Relaxed structures: P43212 Y2Ge2O7(001) on I-42d AgInTe2(001)

1 cell of Y2Ge2O7(001) on 1 of AgInTe2(001), with [100] along [100]; the film is strained by −4.5% and −4.5% in the plane and +2.8% along its normal. The learned potential PET-MAD placed the film on the substrate, for up to three pairs of terminations. DFT then relaxed up to 6 Å on each side of the interface, with the rest of the substrate held and the rest of the film rigid, and the same atoms of each slab alone.

The interface (7 Ag, 12 Ge, 7 In, 42 O, 14 Te and 12 Y atoms), relaxed in r2SCAN+rVV10:
94
Lattice="6.4964 0 0 0 6.4964 0 0 0 56" pbc="T T F"
Te 4.595 5.431 6.716
Ag 4.149 3.596 8.579
In 5.988 6.089 8.877
Te 1.646 4.731 10.02
Te 4.761 1.645 10.338
In 0.046 3.262 11.808
Ag 3.062 6.338 11.777
Te 1.624 1.596 13.373
Te 4.872 4.9 13.373
Ag 0 0 14.959
In 3.248 3.248 14.959
Te 4.9 1.624 16.546
Te 1.596 4.872 16.546
In 3.248 0 18.132
Ag 0 3.248 18.132
Te 1.624 1.652 19.718
Te 4.872 4.845 19.718
In 0 0 21.304
Ag 3.248 3.248 21.304
Te 4.845 1.624 22.891
Te 1.652 4.872 22.891
In 0.02 3.221 24.478
Ag 3.516 6.29 24.468
Te 1.819 1.683 25.998
Te 4.712 4.475 26.126
Ag 0.117 6.275 26.845
In 1.646 3.07 28.39
O 4.839 0.266 28.576
O 6.218 2.8 29.321
O 3.572 2.85 29.293
Y 4.902 4.743 29.329
Te 1.6 5.676 29.388
Ge 4.868 1.673 29.528
O 4.679 1.141 31.227
O 5.222 4.815 31.533
O 2.799 3.434 32.151
O 0.359 2.547 32.428
Y 0.825 4.651 32.455
Ge 5.658 1.338 32.689
Ge 3.921 4.64 32.673
O 2.739 5.89 32.736
Y 2.354 1.476 32.852
O 0.302 0.157 33.332
O 4.369 1.467 33.811
O 4.654 4.329 34.248
O 0.865 4.418 34.752
O 2.14 1.969 35.103
Y 0.882 6.446 35.708
Ge 0.955 3.076 35.814
O 2.955 6.012 35.805
O 6.24 1.872 35.887
Ge 4.234 4.876 35.875
Y 4.128 1.499 35.986
O 5.379 6.015 36.568
O 4.204 3.518 36.918
O 1.322 3.679 37.436
O 1.116 6.423 37.974
O 3.541 1.305 38.291
Y 5.6 0.022 38.888
Ge 2.475 0.093 38.996
O 6.035 2.096 38.985
Ge 0.675 3.374 39.056
O 3.677 5.377 39.068
Y 4.052 3.265 39.17
O 6.031 4.519 39.751
O 2.032 3.342 40.1
O 1.872 0.462 40.617
O 5.626 0.259 41.156
O 4.243 2.682 41.474
Y 5.526 4.743 42.07
Ge 5.455 1.618 42.179
O 0.171 2.82 42.25
O 3.453 5.179 42.169
Ge 2.173 6.314 42.238
Y 2.282 3.195 42.353
O 1.03 5.173 42.932
O 2.184 1.185 43.276
O 5.083 1.108 43.834
O 5.293 4.394 44.244
O 2.748 3.317 44.734
O 2.785 5.792 45.102
Y 0.79 4.67 45.16
Ge 3.928 4.521 45.279
Ge 5.738 1.437 45.452
Y 2.296 1.274 45.626
O 0.443 2.641 45.825
O 0.267 0.108 45.866
O 4.365 1.75 46.468
O 4.636 4.698 46.875
O 2.621 0.201 47.847
Ge 3.748 5.348 48.341
Y 3.973 1.767 48.602
O 3.233 3.806 48.97
O 4.788 6.402 49.276

The strained slab of P43212 Y2Ge2O7(001) alone (12 Ge, 42 O and 12 Y atoms), relaxed in r2SCAN+rVV10:
66
Lattice="6.4964 0 0 0 6.4964 0 0 0 33.6" pbc="T T F"
O 4.839 3.202 6.56
O 6.41 0.62 6.874
Y 5.676 5.064 7.213
Ge 5.888 2.16 7.496
O 0.526 3.507 7.985
O 5.004 1.526 8.962
O 5.276 5.065 9.351
O 2.877 3.398 9.963
O 2.697 5.93 9.993
Y 0.845 4.559 10.196
Ge 3.903 4.731 10.361
Ge 5.721 1.307 10.548
Y 2.366 1.463 10.672
O 0.368 2.579 10.736
O 0.411 0.108 11.078
O 4.356 1.149 11.583
O 4.55 4.385 11.977
O 0.873 4.476 12.546
O 2.156 2.004 12.906
Y 0.873 6.48 13.471
Ge 0.946 3.11 13.578
Ge 4.225 4.91 13.639
O 2.946 6.047 13.569
Y 4.119 1.534 13.75
O 6.231 1.907 13.651
O 5.37 6.05 14.332
O 4.195 3.553 14.682
O 1.313 3.714 15.2
O 1.107 6.458 15.737
O 3.532 1.339 16.055
Y 5.59 0.057 16.652
O 6.026 2.13 16.749
Ge 2.466 0.128 16.76
Ge 0.666 3.409 16.82
O 3.668 5.412 16.832
Y 4.043 3.3 16.933
O 6.022 4.553 17.515
O 2.023 3.377 17.864
O 1.863 0.497 18.381
O 5.617 0.294 18.92
O 4.234 2.717 19.237
Y 5.517 4.778 19.834
Ge 5.446 1.652 19.943
O 3.444 5.214 19.933
O 0.162 2.855 20.014
Ge 2.164 6.348 20.002
Y 2.273 3.23 20.116
O 1.021 5.207 20.695
O 2.175 1.22 21.04
O 5.074 1.143 21.598
O 5.284 4.429 22.008
O 2.739 3.352 22.498
Y 0.781 4.705 22.924
O 2.776 5.826 22.866
Ge 3.919 4.555 23.043
Ge 5.729 1.471 23.216
Y 2.287 1.309 23.39
O 0.258 0.143 23.63
O 0.434 2.675 23.588
O 4.356 1.785 24.232
O 4.627 4.733 24.639
O 2.611 0.236 25.611
Ge 3.739 5.382 26.104
Y 3.963 1.802 26.366
O 3.224 3.84 26.734
O 4.779 6.437 27.04
